Relaxed surfaces of SiTaAs (P4/nmm)

Miller indices refer to the conventional cell with roughly a = 3.3 Å, c = 8.1 Å. A slab's termination, or an adsorbate's site, needn't be the most stable one. Unless it was free, the lattice is the bulk crystal's, which may come from another functional.

A (001) slab (4 As, 4 Si and 4 Ta atoms), relaxed in r2SCAN:
12
Lattice="3.3532 0 0 0 3.3532 0 0 0 29.7683" pbc="T T F"
As 2.515 2.515 7.406
Ta 0.838 0.838 8.698
Si 2.515 2.515 10.09
Si 0.838 0.838 11.302
Ta 2.515 2.515 12.762
As 0.838 0.838 13.98
As 2.515 2.515 15.789
Ta 0.838 0.838 17.007
Si 2.515 2.515 18.466
Si 0.838 0.838 19.679
Ta 2.515 2.515 21.07
As 0.838 0.838 22.362
